Relaxed structures: InAs/In0.6875Al0.3125As on AlSb(001)

Each layer is strained to the substrate's lattice, and an alloy is one quasirandom cell.

Bulk In0.6875Al0.3125As, strained in its (001) plane (5 Al, 16 As and 11 In atoms), relaxed in r2SCAN+rVV10:
32
Lattice="8.7186 0 0 0 8.7186 0 0 0 11.4152" pbc="T T T"
In 4.376 4.379 0.624
In 8.702 4.379 0.621
Al 4.378 8.702 0.637
In 8.702 8.698 0.63
As 2.291 0.001 2.022
As 2.18 4.356 2.079
As 6.539 4.365 2.112
As 6.428 8.708 2.053
In 2.219 2.176 3.568
In 6.5 2.174 3.578
In 2.221 6.541 3.558
In 6.502 6.542 3.568
As 0.002 2.171 5.024
As 8.713 6.547 4.991
As 4.357 2.282 5.144
As 4.37 6.436 5.113
Al 4.374 4.378 6.515
In 8.698 4.377 6.506
In 4.379 8.702 6.505
In 8.696 8.702 6.497
As 2.286 4.463 7.884
As 2.176 8.618 7.94
As 6.539 0 8.027
As 6.426 4.361 7.97
In 2.216 2.184 9.275
Al 6.504 2.177 9.281
Al 2.214 6.54 9.271
Al 6.507 6.541 9.276
As 0 6.529 10.494
As 8.617 2.187 10.579
As 4.361 6.641 10.609
As 4.462 2.078 10.696

A superlattice of the two layers (6 Al, 48 As and 42 In atoms), relaxed in r2SCAN:
96
Lattice="8.7186 0 0 0 8.7186 0 0 0 35.112" pbc="T T T"
In 0.005 0.002 0.803
In 4.354 0.002 0.822
In 0.005 4.356 0.763
In 4.354 4.356 0.809
As 2.175 0.002 2.306
As 6.545 0 2.295
As 2.167 4.356 2.287
As 6.551 4.358 2.277
In 2.175 2.182 3.788
In 6.544 2.182 3.78
In 2.175 6.535 3.784
In 6.544 6.535 3.779
As 4.362 2.181 5.271
As 8.717 2.179 5.28
As 4.361 6.537 5.269
As 8.717 6.538 5.279
In -0.001 -0.001 6.77
In 4.36 -0.001 6.764
In -0.001 4.359 6.767
In 4.36 4.359 6.763
As 2.18 0 8.261
As 6.539 0 8.263
As 2.181 4.359 8.254
As 6.539 4.359 8.256
In 2.178 2.184 9.75
In 2.178 6.535 9.749
In 6.541 2.184 9.751
In 6.541 6.535 9.75
As 0.001 2.191 11.248
As 4.359 2.186 11.238
As 0.001 6.527 11.247
As 4.36 6.533 11.237
In 0 0 12.72
In 4.36 0 12.714
In 4.36 4.36 12.739
In 0 4.36 12.766
As 2.182 0 14.2
As 6.537 0.001 14.202
As 2.196 4.36 14.255
As 6.524 4.36 14.256
In 2.203 2.155 15.719
In 6.516 2.155 15.723
In 2.203 6.564 15.72
In 6.516 6.564 15.721
As 0.003 2.167 17.173
As 0.001 6.551 17.178
As 4.357 2.07 17.254
As 4.359 6.651 17.26
In 0.002 4.357 18.635
In 4.358 4.358 18.62
In 0 0.002 18.679
Al 4.357 0.003 18.655
As 2.3 0.005 20.064
As 6.417 0.012 20.051
As 6.534 4.347 20.092
As 2.186 4.355 20.104
In 6.496 6.539 21.541
In 2.224 2.18 21.59
In 6.495 2.18 21.588
In 2.226 6.539 21.573
As -0.001 2.172 23.025
As 8.703 6.548 22.978
As 4.381 6.435 23.109
As 4.36 2.284 23.156
Al 4.378 4.381 24.508
In 8.692 4.38 24.494
In 4.382 8.7 24.5
In 8.691 8.699 24.488
As 2.287 4.465 25.861
As 2.175 8.616 25.924
As 6.54 0 26.019
As 6.425 4.361 25.953
In 2.218 2.189 27.25
Al 2.215 6.536 27.244
Al 6.503 2.182 27.258
Al 6.505 6.537 27.251
As 8.616 2.2 28.543
As 0 6.517 28.451
As 4.362 6.636 28.578
As 4.464 2.084 28.671
In 4.379 4.383 30.02
In 8.697 4.383 30.011
Al 4.38 8.698 30.006
In 8.7 8.694 29.97
As 2.276 8.715 31.352
As 6.443 8.696 31.398
As 2.177 4.359 31.466
As 6.54 4.375 31.515
In 2.198 2.149 32.907
In 6.521 2.147 32.925
In 2.199 6.566 32.913
In 6.522 6.567 32.96
As 0.005 2.157 34.389
As 4.355 2.17 34.431
As 4.348 6.546 34.446
As 0.013 6.56 34.404
